Relaxed structures from a DFT study of interstitial H near the interface of amorphous Al2O3 on amorphous In3GaZn2O8

They can include metastable forms and reference structures, such as a clean host or a free molecule. Learned potentials proposed many of the starting structures, and made any amorphous part.

A periodic cell (Al52Ga10HIn30O158Zn20, charge -1), relaxed in r2SCAN:
271
Lattice="11 0 0 0 11 0 0 0 26.1985" pbc="T T T"
O 0.347 10.077 0.232
O 7.55 9.485 0.252
In 8.313 3.537 0.372
In 2.633 3.744 0.619
Zn 3.621 0.334 0.733
O 5.582 7.198 0.657
Zn 6.906 0.228 0.81
Ga 5.779 5.291 1.039
O 6.005 3.204 1.128
O 9.258 5.193 1.119
In 3.494 7.462 1.089
In 9.4 9.122 1.092
O 1.337 7.737 1.168
O 3.901 5.227 1.405
In 0.123 6.032 1.434
Zn 0.09 2.46 1.613
O 9.228 2.258 1.72
O 3.295 9.687 1.732
O 3.327 2.035 1.894
Zn 1.362 9.721 1.96
O 1.094 3.995 2.281
O 5.851 0.111 2.447
O 9.444 7.535 2.448
O 0.891 0.817 2.553
O 8.868 10.537 2.589
In 5.373 2.14 2.765
O 6.529 5.638 2.782
Zn 8.47 5.758 2.774
O 3.944 7.274 3.161
Zn 4.161 5.195 3.41
Ga 10.358 0.127 3.481
Ga 2.369 1.563 3.459
Zn 8.895 2.741 3.531
O 0.58 6.529 3.637
O 0.27 9.469 3.641
In 4.301 9.469 3.562
O 7.187 1.975 3.939
O 9.46 4.506 4.056
Ga 10.208 7.764 4.139
O 4.727 3.517 4.189
O 6.162 8.933 4.229
In 7.283 10.706 4.152
O 3.531 0.364 4.285
In 0.667 4.448 4.319
Zn 2.331 7.131 4.289
O 10.064 1.504 4.617
In 6.427 6.898 4.591
O 2.688 5.299 4.822
O 1.79 2.59 4.881
O 8.553 7.13 5.037
O 2.965 8.721 5.23
Zn 1.207 9.513 5.375
In 6.322 2.885 5.619
O 8.83 10.159 5.603
O 6.86 5 5.699
O 10.86 8.123 5.917
Zn 4.31 0.518 6.042
O 6.34 0.502 5.978
In 8.977 4.99 6.086
In 3.144 3.904 6.202
O 0.144 4.852 6.323
O 5.171 6.941 6.292
In 9.169 1.045 6.474
Zn 1.18 1.6 6.502
O 4.522 2.393 6.613
O 8.138 2.952 6.751
In 8.883 8.41 6.866
O 1.199 10.669 6.871
Zn 0.406 6.581 7.066
In 3.896 8.271 7.132
Zn 5.867 5.48 7.33
O 10.624 1.99 7.512
O 4.297 10.317 7.612
O 2.128 2.837 7.73
O 9.38 6.428 7.672
O 1.799 7.769 7.874
O 7.169 8.74 8.011
In 6.431 10.76 7.99
O 4.174 4.726 8.086
Ga 0.938 9.476 8.214
O 8.361 0.55 8.377
In 3.996 2.551 8.703
O 10.182 9.157 8.793
O 5.946 1.712 8.906
In 7.78 2.767 8.852
O 6.835 4.819 8.926
In 0.385 3.022 9.097
Zn 8.644 5.593 9.265
O 4.371 8.051 9.252
O 9.446 3.842 9.699
Zn 2.298 7.504 9.816
O 1.809 9.658 9.843
In 6.566 8.185 9.945
In 3.948 10.123 9.871
O 3.246 1.089 10.008
In 4.84 5.193 10.064
In 9.269 0.061 10.162
O 6.07 10.233 10.187
Ga 10.167 8.047 10.34
O 10.844 1.345 10.379
O 1.847 3.736 10.379
O 8.512 7.2 10.413
O 0.542 6.902 10.61
Zn 1.482 0.434 10.67
O 4.638 3.24 10.719
Zn 5.958 1.606 10.915
O 7.952 1.65 10.867
O 3.214 6.302 11.051
O 6.022 6.5 11.161
O 9.854 9.513 11.514
Ga 3.001 2.735 11.562
In 1.436 5.301 11.837
In 9.232 2.924 11.852
O 3.717 9.532 12.001
Zn 7.881 6.365 12.139
O 2.08 1.292 12.321
In 4.487 7.478 12.297
O 10.845 3.99 12.397
O 7.922 4.501 12.548
O 5.278 1.236 12.678
O 6.237 8.597 12.66
O 2.894 4.07 12.838
Zn 5.49 10.358 12.812
O 9.986 1.384 13.303
Ga 9.898 8.964 13.297
O 8.677 7.565 13.479
Ga 0.807 1.428 13.602
In 2.429 9.451 13.627
O 0.597 8.366 13.711
O 0.893 5.658 13.996
O 3.377 7.51 13.984
Al 10.941 4.215 14.126
Ga 5.863 2.047 14.201
O 5.655 3.893 14.214
Al 7.508 4.206 14.244
O 7.674 2.406 14.447
Zn 3.816 4.47 14.374
In 7.115 8.521 14.574
O 1.29 10.934 14.559
O 0.907 2.877 14.725
O 6.342 10.477 14.675
O 9.377 9.911 14.819
O 9.404 4.51 14.938
Al 0.72 7.08 14.934
In 9.096 1.069 15.23
O 7.248 5.697 15.31
O 3.039 9.373 15.688
O 10.174 7.24 15.839
Al 3.616 7.624 15.836
O 5.206 1.57 15.916
O 4.017 5.759 15.892
Al 8.941 5.946 15.911
O 5.593 7.663 15.901
O 1.893 6.884 16.202
Al 6.124 0.074 16.311
O 2.971 3.525 16.263
Al 9.736 8.946 16.311
Al 1.802 10.514 16.254
Al 5.745 5.836 16.36
Al 1.181 2.648 16.494
O 8.045 8.461 16.612
O 10.347 2.084 16.669
Al 2.332 5.19 16.685
O 7.795 0.419 16.82
O 2.001 1.138 16.862
Al 4.498 2.867 16.945
O 0.267 9.705 16.914
O 0.61 4.327 17.024
O 5.707 4.17 17.197
O 5.447 9.812 17.335
Al 9.722 3.559 17.433
O 8.841 5.136 17.478
Al 6.49 8.261 17.463
O 3.835 7.74 17.849
O 7.991 2.876 17.873
O 6.588 6.398 17.938
Al 7.221 4.456 18.118
O 2.571 10.249 18.176
Al 4.066 9.398 18.333
Al 7.846 1.229 18.428
O 4.133 2.041 18.43
O 2.518 5.3 18.438
Al 2.489 1.131 18.695
Al 0.819 9.614 18.651
O 1.38 2.585 18.782
Al 2.696 6.955 18.946
O 6.323 0.563 19.072
Al 1.081 4.377 19.09
O 1.31 7.991 19.127
O 10.149 3.49 19.206
O 6.746 8.549 19.215
O 10.144 9.084 19.243
O 9.361 0.808 19.254
O 0.797 0.214 19.534
Al 10.847 1.846 19.526
O 10.996 5.745 19.459
Al 7.177 6.832 19.671
O 7.464 4.785 19.868
Al 10.64 7.442 19.887
Al 4.997 1.586 19.954
Al 9.387 5.04 20.009
O 8.891 6.83 20.028
O 4.477 9.377 20.13
Al 9.449 10.334 20.233
Al 6.321 10.038 20.257
O 3.287 0.908 20.386
O 3.386 6.791 20.553
H 7.72 1.627 20.794
O 5.685 2.982 20.906
O 1.823 4.328 20.901
O 5.883 6.446 20.85
O 7.943 10.083 21
O 0.418 1.918 21.257
Al 6.068 4.715 21.324
Al 4.77 7.806 21.289
Al 0.934 0.208 21.43
O 5.529 0.403 21.361
O 2.055 9.848 21.546
Al 3.775 10.535 21.466
O 0.142 7.472 21.588
O 9.805 4.645 21.675
Al 2.904 5.522 21.677
O 10.379 10.438 21.712
Al 6.691 1.836 22.026
O 6.088 8.813 22
Al 1.339 3.112 22.089
O 4.327 4.656 22.289
Al 1.672 8.177 22.387
Al 0.08 5.801 22.508
O 3.572 8.27 22.586
Al 7.541 9.52 22.613
O 7.149 4.908 22.822
O 1.837 6.335 22.815
O 2.739 2.397 22.978
O 8.194 2.409 22.976
Al 8.817 4.158 23.099
O 0.641 4.075 23.341
O 3.938 10.909 23.279
O 0.963 0.425 23.433
Al 4.175 3.328 23.45
O 8.979 8.914 23.444
Al 10.446 10.022 23.412
O 5.623 2.306 23.602
O 7.101 10.99 23.603
O 9.806 6.009 23.712
Al 2.607 0.849 23.863
O 0.72 8.82 23.865
Al 6.518 5.796 24.237
O 4.985 6.509 24.16
Al 4.11 7.97 24.216
Al 8.343 1.221 24.259
Al 5.41 10.866 24.273
Al 9.222 7.436 24.428
O 9.804 0.281 24.605
O 9.391 3.698 24.766
O 7.527 7.153 24.843
O 5.342 9.162 24.825
Al 0.123 3.897 24.992
O 4.038 3.359 25.244
Al 0.499 0.615 25.371
O 2.786 8.085 25.359
O 2.326 0.605 25.544
Al 5.713 2.587 25.552
O 6.594 4.629 25.571
Al 0.992 8.424 25.632
O 7.466 1.759 25.698
O 5.185 0.774 25.802
O 10.237 7.788 25.824
Al 6.503 8.245 25.811
O 0.474 2.346 25.856
O 1.089 4.983 25.991

A periodic cell (Al52Ga10HIn30O158Zn20, charge +1), relaxed in r2SCAN:
271
Lattice="11 0 0 0 11 0 0 0 26.1985" pbc="T T T"
O 7.538 9.465 0.235
O 0.345 10.055 0.193
In 8.23 3.51 0.414
O 5.519 7.152 0.614
In 2.556 3.728 0.653
Zn 6.955 0.24 0.803
Zn 3.631 0.324 0.789
O 9.223 5.183 0.985
Ga 5.723 5.265 1.052
In 3.452 7.442 1.106
In 9.391 9.091 1.084
O 5.989 3.179 1.153
O 1.3 7.715 1.152
O 3.849 5.203 1.423
In 0.099 5.996 1.439
Zn 0.046 2.398 1.627
O 9.176 2.228 1.713
O 3.271 9.656 1.738
O 3.295 2.026 1.917
Zn 1.335 9.714 1.955
O 1.028 3.968 2.268
O 5.853 0.111 2.408
O 9.452 7.475 2.405
O 0.862 0.776 2.565
O 8.854 10.509 2.567
O 6.528 5.63 2.748
Zn 8.46 5.719 2.708
In 5.335 2.114 2.798
O 3.925 7.247 3.169
Zn 4.118 5.178 3.426
Ga 10.322 0.079 3.517
Ga 2.341 1.525 3.475
Zn 8.868 2.719 3.54
O 0.568 6.496 3.622
O 0.244 9.426 3.631
In 4.274 9.435 3.577
O 7.161 1.956 3.946
O 9.438 4.5 4.009
Ga 10.194 7.724 4.123
In 7.26 10.692 4.145
O 4.712 3.518 4.207
O 6.153 8.914 4.194
O 3.554 0.358 4.274
In 0.644 4.418 4.325
Zn 2.307 7.11 4.305
O 10.045 1.495 4.609
In 6.417 6.88 4.574
O 2.649 5.276 4.828
O 1.77 2.565 4.886
O 8.541 7.124 5.013
O 2.945 8.705 5.231
Zn 1.179 9.482 5.377
In 6.314 2.87 5.633
O 8.844 10.157 5.569
O 6.848 4.989 5.682
O 10.847 8.09 5.904
Zn 4.309 0.489 6.049
O 6.342 0.479 5.987
In 8.955 4.995 6.06
In 3.145 3.879 6.192
O 0.101 4.832 6.316
O 5.16 6.93 6.275
In 9.156 1.037 6.476
Zn 1.178 1.579 6.522
O 4.513 2.364 6.614
O 8.136 2.949 6.749
In 8.875 8.408 6.849
O 1.199 10.648 6.863
Zn 0.386 6.56 7.072
In 3.882 8.245 7.135
Zn 5.863 5.475 7.32
O 10.618 1.948 7.535
O 4.296 10.292 7.619
O 2.117 2.84 7.734
O 9.36 6.428 7.66
O 1.781 7.751 7.882
O 7.165 8.738 8.001
In 6.427 10.753 8.005
O 4.169 4.715 8.074
Ga 0.929 9.465 8.216
O 8.351 0.55 8.389
In 3.994 2.545 8.697
In 7.78 2.773 8.85
O 10.172 9.16 8.798
O 5.944 1.709 8.914
O 6.826 4.821 8.921
In 0.375 3.029 9.088
Zn 8.632 5.603 9.254
O 4.367 8.02 9.252
O 9.443 3.857 9.716
Zn 2.272 7.502 9.828
O 1.805 9.656 9.844
In 6.555 8.156 9.921
In 3.939 10.111 9.86
O 3.245 1.085 9.998
In 4.811 5.214 10.045
In 9.272 0.078 10.17
O 6.059 10.201 10.219
Ga 10.149 8.054 10.343
O 10.841 1.37 10.413
O 1.807 3.748 10.402
O 8.498 7.197 10.425
O 0.521 6.91 10.639
Zn 1.482 0.446 10.652
O 4.621 3.258 10.72
Zn 5.953 1.651 10.909
O 7.952 1.68 10.88
O 3.192 6.308 11.073
O 6.009 6.482 11.173
O 9.85 9.519 11.524
Ga 2.988 2.757 11.552
In 9.248 2.958 11.842
In 1.407 5.313 11.856
O 3.725 9.532 12.001
Zn 7.87 6.387 12.156
O 2.106 1.291 12.317
In 4.474 7.478 12.302
O 10.821 4.03 12.481
O 5.311 1.219 12.667
O 7.997 4.544 12.677
O 6.246 8.559 12.68
Zn 5.54 10.338 12.704
O 2.872 4.077 12.849
O 10.007 1.41 13.296
Ga 9.923 8.964 13.298
O 8.708 7.562 13.514
Ga 0.826 1.454 13.575
In 2.457 9.495 13.642
O 0.625 8.393 13.747
O 3.396 7.577 14.022
O 0.915 5.668 14.063
Ga 5.896 1.997 14.19
O 5.639 3.855 14.249
Al 10.966 4.227 14.206
Al 7.435 4.191 14.296
Zn 3.817 4.481 14.361
O 7.694 2.413 14.505
In 7.139 8.537 14.569
O 6.354 10.486 14.649
O 1.282 10.964 14.564
O 0.934 2.866 14.747
O 9.392 9.926 14.821
Al 0.749 7.11 14.965
In 9.167 1.077 15.204
O 9.551 4.428 15.276
O 7.303 5.672 15.375
O 3.038 9.422 15.761
O 5.261 1.573 15.931
O 4.046 5.794 15.885
O 10.205 7.273 15.884
Al 3.626 7.67 15.859
O 5.614 7.705 15.935
Al 8.975 5.988 16.011
O 1.917 6.912 16.244
Al 1.778 10.559 16.244
Al 6.134 0.053 16.274
O 3.028 3.547 16.267
Al 9.742 8.974 16.317
Al 5.763 5.886 16.381
Al 1.264 2.64 16.486
O 8.055 8.476 16.621
O 10.42 2.017 16.745
Al 2.396 5.217 16.684
O 7.838 0.378 16.797
O 2.151 1.165 16.838
Al 4.579 2.913 16.906
O 0.255 9.773 16.939
O 0.692 4.304 17.056
O 5.749 4.219 17.195
Al 9.806 3.639 17.267
O 5.453 9.881 17.398
Al 6.505 8.303 17.487
O 8.908 5.224 17.62
O 8.042 2.938 17.753
O 3.821 7.802 17.861
O 6.603 6.435 17.962
Al 7.262 4.511 18.104
Al 7.808 1.312 18.261
Al 4.023 9.457 18.347
O 2.511 10.346 18.324
O 4.279 2.119 18.434
O 2.559 5.329 18.441
Al 2.692 1.228 18.633
Al 0.772 9.651 18.677
O 1.48 2.547 18.814
Al 2.671 6.999 18.934
O 6.451 0.663 19.149
O 10.228 3.509 19.127
Al 1.109 4.401 19.053
O 1.288 8.043 19.158
O 6.793 8.584 19.234
O 10.057 9.074 19.222
O 0.039 5.785 19.427
Al 10.955 1.928 19.547
O 0.377 0.148 19.637
O 9.113 1.128 19.63
Al 7.186 6.861 19.691
O 7.472 4.751 19.862
Al 9.418 5.064 19.889
Al 10.622 7.454 19.893
Al 5.086 1.611 19.98
O 8.894 6.824 20.038
O 4.492 9.419 20.129
Al 6.362 10.027 20.281
Al 9.574 10.353 20.297
O 3.357 0.953 20.354
H 8.678 1.548 20.404
O 3.396 6.836 20.532
O 1.823 4.34 20.878
O 5.903 6.44 20.861
O 5.921 2.874 20.978
O 7.989 10.242 21.026
O 0.441 1.944 21.285
Al 6.121 4.683 21.309
Al 4.787 7.821 21.277
O 5.557 0.414 21.366
O 2.03 9.902 21.528
Al 3.756 10.555 21.459
Al 0.867 0.232 21.607
O 9.826 4.652 21.58
Al 2.921 5.539 21.617
O 0.104 7.484 21.612
O 6.14 8.843 21.923
O 10.339 10.425 21.862
Al 1.377 3.145 22.096
O 4.341 4.616 22.177
Al 6.478 1.705 22.332
Al 1.662 8.201 22.378
Al 0.075 5.788 22.491
O 8.179 2.279 22.63
O 3.582 8.312 22.576
Al 7.524 9.611 22.624
O 7.158 4.875 22.822
O 1.845 6.338 22.771
O 2.769 2.469 22.999
Al 8.819 4.166 22.963
O 0.608 4.082 23.326
O 3.965 10.959 23.278
O 6.983 0.1 23.538
O 1.031 0.51 23.462
Al 4.135 3.468 23.518
O 8.88 8.864 23.491
Al 10.332 9.931 23.523
O 5.577 2.448 23.688
O 9.743 5.877 23.721
Al 2.671 0.931 23.912
O 0.712 8.834 23.862
O 4.937 6.417 24.063
Al 6.487 5.747 24.237
Al 4.087 7.895 24.204
Al 8.566 1.554 24.252
Al 5.384 10.785 24.345
Al 9.163 7.341 24.437
O 9.809 0.317 24.585
O 9.323 3.355 24.57
O 5.34 9.081 24.802
O 7.483 7.081 24.873
Al 0.055 3.839 24.965
O 3.977 3.39 25.299
O 2.767 8.028 25.342
Al 0.537 0.6 25.358
O 2.354 0.632 25.579
O 7.451 1.79 25.63
Al 5.668 2.594 25.588
O 6.539 4.583 25.567
Al 0.982 8.395 25.627
O 5.174 0.765 25.812
O 10.215 7.773 25.771
Al 6.495 8.208 25.838
O 0.432 2.322 25.858
O 0.997 4.946 25.965

A periodic cell (Al52Ga10HIn30O158Zn20, net moment 1 μB), relaxed in r2SCAN:
271
Lattice="11 0 0 0 11 0 0 0 26.1985" pbc="T T T"
O 7.554 9.508 0.226
O 0.349 10.08 0.201
In 8.22 3.538 0.448
In 2.581 3.759 0.658
O 5.565 7.216 0.657
Zn 3.605 0.343 0.776
Zn 6.954 0.26 0.802
O 5.991 3.174 1.134
O 9.258 5.174 1.052
Ga 5.751 5.326 1.055
In 3.47 7.474 1.105
In 9.402 9.114 1.069
O 1.31 7.748 1.156
O 3.879 5.239 1.425
In 0.108 6.037 1.419
Zn 0.056 2.434 1.619
O 9.188 2.236 1.718
O 3.279 9.681 1.744
O 3.308 2.039 1.919
Zn 1.341 9.72 1.954
O 1.057 3.988 2.268
O 5.869 0.119 2.424
O 9.455 7.511 2.416
O 0.873 0.803 2.561
O 8.868 10.517 2.577
Zn 8.481 5.745 2.742
In 5.352 2.127 2.792
O 6.543 5.638 2.769
O 3.932 7.272 3.171
Zn 4.141 5.194 3.428
Ga 10.342 0.1 3.503
Ga 2.352 1.544 3.475
Zn 8.886 2.724 3.548
O 0.578 6.518 3.623
O 0.264 9.45 3.643
In 4.288 9.454 3.579
O 7.174 1.969 3.95
O 9.454 4.5 4.032
Ga 10.206 7.749 4.128
O 4.727 3.527 4.203
O 6.16 8.925 4.215
In 7.276 10.7 4.151
O 3.55 0.366 4.283
In 0.66 4.442 4.318
Zn 2.318 7.126 4.305
O 10.053 1.494 4.619
In 6.432 6.891 4.589
O 2.671 5.291 4.83
O 1.778 2.582 4.888
O 8.555 7.129 5.02
O 2.956 8.716 5.242
Zn 1.193 9.499 5.388
In 6.32 2.879 5.636
O 8.839 10.155 5.592
O 6.864 4.995 5.694
O 10.857 8.103 5.912
O 6.348 0.488 5.993
Zn 4.318 0.498 6.053
In 8.974 4.983 6.077
In 3.142 3.894 6.207
O 0.13 4.845 6.315
O 5.169 6.93 6.285
In 9.164 1.036 6.487
Zn 1.177 1.595 6.521
O 4.517 2.376 6.615
O 8.136 2.946 6.76
In 8.884 8.405 6.865
O 1.184 10.662 6.878
Zn 0.399 6.569 7.072
In 3.893 8.249 7.143
Zn 5.873 5.475 7.33
O 10.616 1.996 7.518
O 4.302 10.296 7.62
O 2.125 2.837 7.744
O 9.372 6.419 7.668
O 1.793 7.755 7.885
O 7.174 8.732 8.018
In 6.437 10.75 8.01
O 4.175 4.716 8.078
Ga 0.932 9.466 8.224
O 8.364 0.547 8.399
In 4.002 2.535 8.703
O 10.177 9.14 8.795
O 5.952 1.705 8.924
In 7.787 2.765 8.865
O 6.832 4.813 8.928
In 0.381 3.017 9.107
Zn 8.64 5.589 9.262
O 4.377 8.022 9.259
O 9.446 3.845 9.732
Zn 2.273 7.494 9.835
O 1.807 9.646 9.851
In 3.945 10.107 9.867
O 3.246 1.076 10
In 6.563 8.163 9.951
In 4.815 5.202 10.053
In 9.263 0.065 10.191
O 6.066 10.211 10.208
Ga 10.153 8.035 10.341
O 10.847 1.341 10.394
O 1.813 3.736 10.415
O 8.5 7.181 10.428
O 0.524 6.891 10.637
Zn 1.487 0.431 10.674
O 4.626 3.246 10.719
Zn 5.958 1.64 10.934
O 7.955 1.667 10.896
O 3.195 6.294 11.065
O 6.014 6.47 11.177
O 9.838 9.496 11.521
Ga 2.997 2.743 11.566
In 9.251 2.937 11.877
In 1.416 5.298 11.879
O 3.718 9.518 11.996
Zn 7.871 6.351 12.156
O 2.107 1.283 12.324
In 4.479 7.462 12.302
O 10.828 4.011 12.502
O 5.284 1.224 12.689
O 7.975 4.512 12.664
O 6.243 8.577 12.65
Zn 5.5 10.343 12.739
O 2.893 4.064 12.855
O 10.037 1.392 13.301
Ga 9.907 8.93 13.295
O 8.68 7.535 13.509
Ga 0.857 1.446 13.619
In 2.446 9.462 13.636
O 0.613 8.364 13.723
O 3.381 7.531 13.998
O 0.925 5.652 14.059
Ga 5.873 1.971 14.241
Al 10.981 4.207 14.235
O 5.635 3.823 14.253
Al 7.436 4.156 14.297
Zn 3.805 4.405 14.407
O 7.687 2.373 14.469
In 7.115 8.533 14.558
O 1.31 10.94 14.573
O 6.31 10.478 14.656
O 0.971 2.86 14.777
O 9.368 9.9 14.798
Al 0.746 7.094 14.961
In 9.176 1.07 15.202
O 9.512 4.433 15.229
O 7.261 5.626 15.376
O 3.071 9.389 15.715
Al 3.627 7.633 15.839
O 4.016 5.753 15.878
O 10.196 7.252 15.852
O 5.604 7.658 15.904
O 5.243 1.549 16.002
Al 8.934 5.997 15.985
O 1.915 6.909 16.235
Al 6.155 0.041 16.298
O 3.01 3.507 16.343
Al 9.738 8.952 16.293
Al 1.823 10.521 16.261
Al 5.724 5.829 16.387
Al 1.246 2.628 16.564
O 8.055 8.411 16.597
O 7.86 0.354 16.747
O 10.407 2.05 16.704
Al 2.358 5.199 16.687
O 2.094 1.123 16.889
O 0.268 9.713 16.891
Al 4.499 2.816 17.042
O 0.65 4.351 16.992
Al 9.79 3.668 17.233
O 5.676 4.164 17.246
O 5.487 9.827 17.376
Al 6.504 8.251 17.469
O 8.866 5.237 17.587
O 8.055 2.919 17.651
O 3.848 7.748 17.847
O 6.562 6.407 17.952
Al 7.245 4.463 18.088
Al 7.961 1.27 18.246
O 2.564 10.24 18.234
Al 4.066 9.405 18.319
O 2.53 5.317 18.44
O 4.155 1.946 18.581
Al 0.78 9.62 18.627
O 1.399 2.613 18.728
Al 2.443 1.101 18.769
Al 2.669 6.984 18.924
O 6.539 0.595 19.085
O 10.165 3.549 19.093
Al 1.074 4.405 19.064
O 1.276 8.012 19.123
H 6.563 2.933 19.243
O 6.787 8.557 19.224
O 10.1 9.132 19.249
O 9.285 0.956 19.347
O 0.701 0.252 19.405
O 0.024 5.795 19.434
Al 10.824 1.919 19.474
Al 7.177 6.832 19.676
Al 5.321 1.662 19.89
O 7.462 4.788 19.856
Al 9.408 5.076 19.883
Al 10.62 7.477 19.896
O 8.886 6.847 20.011
O 4.484 9.422 20.109
Al 9.47 10.428 20.246
Al 6.352 10.01 20.264
O 3.395 6.819 20.522
O 2.857 0.872 20.609
O 1.811 4.328 20.875
O 5.906 6.452 20.883
O 7.944 10.298 21.049
O 5.945 2.902 21.057
O 0.38 1.945 21.206
Al 1.089 0.249 21.265
O 5.44 0.472 21.261
Al 4.779 7.821 21.274
Al 6.115 4.72 21.366
O 2.023 9.727 21.515
Al 3.701 10.524 21.45
O 9.79 4.672 21.58
Al 2.907 5.524 21.61
O 0.097 7.447 21.61
O 10.481 10.494 21.655
O 6.133 8.868 21.908
Al 1.327 3.102 22.058
O 4.338 4.627 22.199
Al 6.491 1.673 22.383
Al 1.651 8.152 22.38
Al 0.058 5.777 22.476
O 3.611 8.235 22.599
Al 7.532 9.628 22.626
O 8.15 2.334 22.732
O 1.837 6.303 22.779
O 7.162 4.911 22.857
O 2.719 2.491 23.045
Al 8.814 4.174 22.976
O 0.56 4.055 23.299
O 3.935 10.931 23.259
O 1.003 0.439 23.442
O 8.981 8.993 23.424
Al 10.501 10.11 23.355
O 6.881 0.1 23.478
Al 4.109 3.471 23.536
O 5.545 2.441 23.704
O 9.753 5.93 23.72
O 0.705 8.823 23.848
Al 2.626 0.905 23.861
O 4.954 6.387 24.171
Al 4.094 7.864 24.225
Al 8.639 1.655 24.307
Al 6.543 5.802 24.272
Al 5.335 10.77 24.335
Al 9.227 7.459 24.36
O 9.83 0.379 24.558
O 9.334 3.417 24.628
O 7.523 7.198 24.8
O 5.323 9.08 24.815
Al 0.081 3.863 24.963
O 4.003 3.418 25.324
Al 0.537 0.618 25.356
O 2.767 8.033 25.351
O 2.358 0.645 25.55
O 7.453 1.802 25.635
Al 5.653 2.551 25.593
O 6.634 4.693 25.641
Al 0.976 8.421 25.608
O 5.17 0.746 25.817
O 10.222 7.781 25.783
Al 6.517 8.248 25.83
O 0.452 2.345 25.861
O 1.025 4.97 25.96
